Relaxed point defects in LuBr3Sb (P-3)

Each is one defect in a periodic cell, named by the atoms that it adds and removes. Nearby atoms may have rearranged, and its site needn't be the most stable one. Unless it was free, the lattice is the bulk crystal's, which may come from another functional.

One interstitial H atom (Br54HLu18Sb18, charge +1), relaxed in r2SCAN+rVV10:
91
Lattice="10.4254 6.0191 0 0 12.0382 0 0 0 24.1794" pbc="T T T"
Lu 0.001 8.024 -0.001
Lu 6.951 8.026 -0.002
Lu 3.477 14.043 0
Br 2.254 3.91 1.557
Br 5.915 6.013 1.556
Br 2.262 8.13 1.556
Br 9.211 8.134 1.556
Br 5.729 9.927 1.56
Br 2.44 12.03 1.558
Br 9.392 12.031 1.558
Br 5.736 14.154 1.561
Br 9.205 15.945 1.561
Br 1.224 1.902 4.722
Br 4.517 4.015 4.737
Br 1.223 6.111 4.735
Br 8.171 6.111 4.723
Br 4.678 7.921 4.736
Br 1.053 10.024 4.737
Br 7.992 10.039 4.721
Br 4.7 12.136 4.732
Br 8.167 13.939 4.739
Lu 0.004 0.001 6.266
Lu 3.475 6.015 6.286
Lu 0.004 8.019 6.278
Lu 6.953 8.026 6.259
Lu 6.951 12.033 6.28
Lu 3.477 14.04 6.275
Br 9.217 7.937 7.833
Br 2.455 4.001 7.874
Br 5.741 6.135 7.859
Br 2.233 7.876 7.896
Br 5.916 10.019 7.856
Br 2.254 12.14 7.856
Br 9.204 12.146 7.868
Br 5.731 13.933 7.862
Br 9.402 16.053 7.858
H 1.231 5.917 10.423
Sb 1.232 1.999 11.199
Sb 4.726 4.048 11.22
Sb 8.172 6.103 11.181
Sb 4.577 7.954 11.24
Sb 1.169 9.931 11.235
Sb 8.106 10.065 11.166
Sb 4.64 12.004 11.155
Sb 8.128 14.146 11.153
Sb 1.143 5.883 12.135
Sb 5.788 9.988 12.818
Sb 2.335 11.977 12.835
Sb 5.82 13.988 12.848
Sb 5.901 6.031 12.902
Sb 9.325 8.105 12.859
Sb 9.253 16.119 12.879
Sb 8.884 12.131 12.987
Sb 2.618 3.662 13.067
Sb 2.423 8.183 13.113
Br 1.05 2.013 16.303
Br 4.75 4.147 16.304
Br 1.269 5.885 16.259
Br 8.204 5.928 16.317
Br 4.576 8.041 16.325
Br 8.192 10.143 16.297
Br 1.252 10.155 16.311
Br 4.733 11.93 16.273
Br 8.018 14.079 16.31
Lu 0.014 4.018 17.885
Lu 6.989 4.036 17.908
Lu 3.513 6.035 17.886
Lu 3.513 10.052 17.886
Lu 0.031 12.051 17.897
Lu 6.978 12.059 17.871
Br 2.281 4.133 19.419
Br 2.448 8.037 19.413
Br 9.406 8.038 19.437
Br 5.767 10.165 19.433
Br 2.296 11.959 19.431
Br 9.238 11.961 19.416
Br 5.932 14.051 19.426
Br 5.751 5.933 19.45
Br 9.245 16.172 19.453
Br 1.227 2.109 22.607
Br 4.695 3.902 22.61
Br 1.038 6.024 22.608
Br 7.993 6.023 22.613
Br 4.702 8.13 22.605
Br 1.221 9.92 22.609
Br 8.168 9.923 22.607
Br 4.516 12.041 22.612
Br 8.175 14.146 22.609
Lu 0.003 4.012 24.166
Lu 3.479 10.03 24.169
Lu 6.954 16.049 24.17

One interstitial H atom (Br54HLu18Sb18, charge -1), relaxed in r2SCAN+rVV10:
91
Lattice="10.4254 6.0191 0 0 12.0382 0 0 0 24.1794" pbc="T T T"
Lu 3.473 2.005 0.026
Lu 0 4.014 -0.002
Lu 0 8.026 0.019
Lu 6.951 8.027 0.027
Lu 3.476 10.033 0.014
Lu 6.95 16.048 0.021
Br 2.252 3.924 1.548
Br 5.918 6.016 1.571
Br 2.259 8.132 1.566
Br 9.214 8.143 1.564
Br 5.728 9.933 1.564
Br 2.433 12.033 1.562
Br 9.391 12.031 1.555
Br 5.731 14.143 1.579
Br 9.216 15.967 1.551
Br 4.479 4.123 4.64
Br 8.281 13.965 4.645
Br 1.356 1.913 4.743
Br 8.239 6.237 4.741
Br 4.73 7.902 4.735
Br 1.004 10.053 4.736
Br 7.932 10.163 4.735
Br 1.234 6.144 4.764
Br 4.367 11.576 4.932
H 5.672 13.834 5.626
Lu 6.732 12.267 6.224
Lu 3.785 13.969 6.22
Lu 0.089 0.083 6.312
Lu 3.5 6.015 6.321
Lu 6.985 8.146 6.302
Lu 10.415 14.06 6.322
Br 2.574 3.956 7.827
Br 5.79 6.158 7.846
Br 9.092 12.227 7.828
Br 2.27 7.939 7.88
Br 9.256 8.004 7.862
Br 5.981 10.058 7.927
Br 2.25 12.215 7.93
Br 9.389 16.112 7.851
Br 5.615 13.737 8.307
Sb 1.182 1.999 11.231
Sb 4.653 4.008 11.226
Sb 1.151 5.995 11.216
Sb 8.118 6.019 11.223
Sb 8.092 10.05 11.235
Sb 8.09 14.048 11.227
Sb 4.631 8.017 11.253
Sb 1.152 10.031 11.253
Sb 4.596 11.958 11.318
Sb 2.334 4.006 12.885
Sb 5.809 6.005 12.893
Sb 2.295 7.997 12.888
Sb 9.272 8.035 12.87
Sb 2.262 12.032 12.948
Sb 9.265 12.05 12.886
Sb 5.771 14.018 12.89
Sb 9.248 16.041 12.894
Sb 5.816 9.968 12.954
Br 1.043 2.013 16.302
Br 4.692 4.114 16.298
Br 1.215 5.92 16.301
Br 8.166 5.923 16.299
Br 4.515 8.03 16.301
Br 1.211 10.122 16.31
Br 8.171 10.135 16.299
Br 4.688 11.938 16.299
Br 7.991 14.052 16.298
Lu 0 0.003 17.855
Lu 0 4.016 17.864
Lu 6.949 4.017 17.86
Lu 3.476 6.02 17.856
Lu 3.473 10.033 17.865
Lu 6.951 12.041 17.853
Br 2.253 4.132 19.433
Br 5.724 5.91 19.431
Br 2.452 8.022 19.435
Br 9.397 8.025 19.431
Br 5.728 10.152 19.43
Br 2.249 11.931 19.431
Br 9.198 11.932 19.43
Br 5.924 14.044 19.428
Br 9.2 16.172 19.432
Br 1.232 2.117 22.606
Br 4.701 3.89 22.617
Br 1.021 6.029 22.601
Br 7.967 6.022 22.615
Br 4.704 8.137 22.615
Br 1.226 9.909 22.607
Br 8.169 9.909 22.605
Br 4.499 12.044 22.612
Br 8.175 14.158 22.615

One interstitial H atom (Br54HLu18Sb18, atomic moments summing to 0.4 μB), loosely relaxed in r2SCAN+rVV10:
91
Lattice="10.4254 6.0191 0 0 12.0382 0 0 0 24.1794" pbc="T T T"
Br 2.241 3.894 1.528
Br 5.896 5.995 1.518
Br 2.255 8.118 1.523
Br 9.206 8.127 1.529
Br 5.71 9.91 1.529
Br 2.425 12.009 1.52
Br 9.377 12.017 1.519
Br 5.731 14.141 1.531
Br 9.186 15.926 1.528
Br 1.181 1.88 4.663
Br 4.462 3.993 4.69
Br 1.171 6.102 4.681
Br 8.117 6.104 4.652
Br 4.628 7.89 4.667
Br 0.991 10.003 4.669
Br 7.922 10.028 4.658
Br 4.645 12.133 4.677
Br 8.111 13.92 4.688
Lu 3.421 1.984 6.249
Lu 10.374 6.001 6.211
Lu 6.899 8.007 6.209
Lu 6.893 12.014 6.246
Lu 10.374 14.022 6.243
Lu 3.423 5.995 6.25
Br 2.385 3.989 7.817
Br 5.694 6.122 7.8
Br 2.18 7.861 7.832
Br 9.176 7.943 7.752
Br 5.832 9.995 7.779
Br 2.195 12.103 7.789
Br 9.152 12.117 7.803
Br 5.672 13.911 7.818
Br 9.336 16.051 7.788
H 0.946 5.551 10.972
Sb 8.168 14.226 10.969
Sb 4.735 4.102 11.09
Sb 8.201 6.197 11.117
Sb 7.988 10.119 11.112
Sb 4.555 11.9 11.106
Sb 1.334 1.938 11.186
Sb 1.086 9.678 11.247
Sb 4.34 7.798 11.274
Sb 0.903 5.548 12.722
Sb 5.67 9.862 12.733
Sb 5.723 13.939 12.738
Sb 5.942 5.987 12.819
Sb 9.378 8.232 12.754
Sb 2.264 11.807 12.762
Sb 9.149 16.149 12.792
Sb 8.45 12.257 12.958
Sb 2.918 3.342 13.107
Sb 2.28 8.025 13.227
Br 4.794 11.936 16.25
Br 1.117 2.036 16.305
Br 4.802 4.17 16.332
Br 8.26 5.966 16.319
Br 1.298 10.159 16.323
Br 8.289 10.169 16.28
Br 8.093 14.114 16.306
Br 1.32 5.944 16.356
Br 4.648 8.042 16.354
Lu 7.043 12.078 17.822
Lu 0.088 4.026 17.894
Lu 3.584 6.051 17.919
Lu 3.571 10.071 17.863
Lu 0.094 12.067 17.877
Lu 7.054 16.099 17.888
Br 9.47 8.044 19.443
Br 2.533 8.07 19.443
Br 5.829 10.196 19.415
Br 2.358 11.977 19.427
Br 9.275 11.958 19.423
Br 5.997 14.064 19.403
Br 9.306 16.19 19.45
Br 2.349 4.136 19.454
Br 5.827 5.935 19.48
Br 1.224 2.089 22.59
Br 4.685 3.877 22.58
Br 1.037 6.014 22.585
Br 8 6.012 22.6
Br 4.704 8.114 22.581
Br 1.209 9.908 22.577
Br 8.16 9.905 22.583
Br 4.516 12.03 22.593
Br 8.172 14.131 22.582
Lu 3.468 10.014 24.128
Lu 10.422 10.021 24.131
Lu 6.943 16.034 24.131
Lu 6.947 8.013 24.16
Lu 3.471 14.028 24.163
Lu 10.421 14.033 24.153
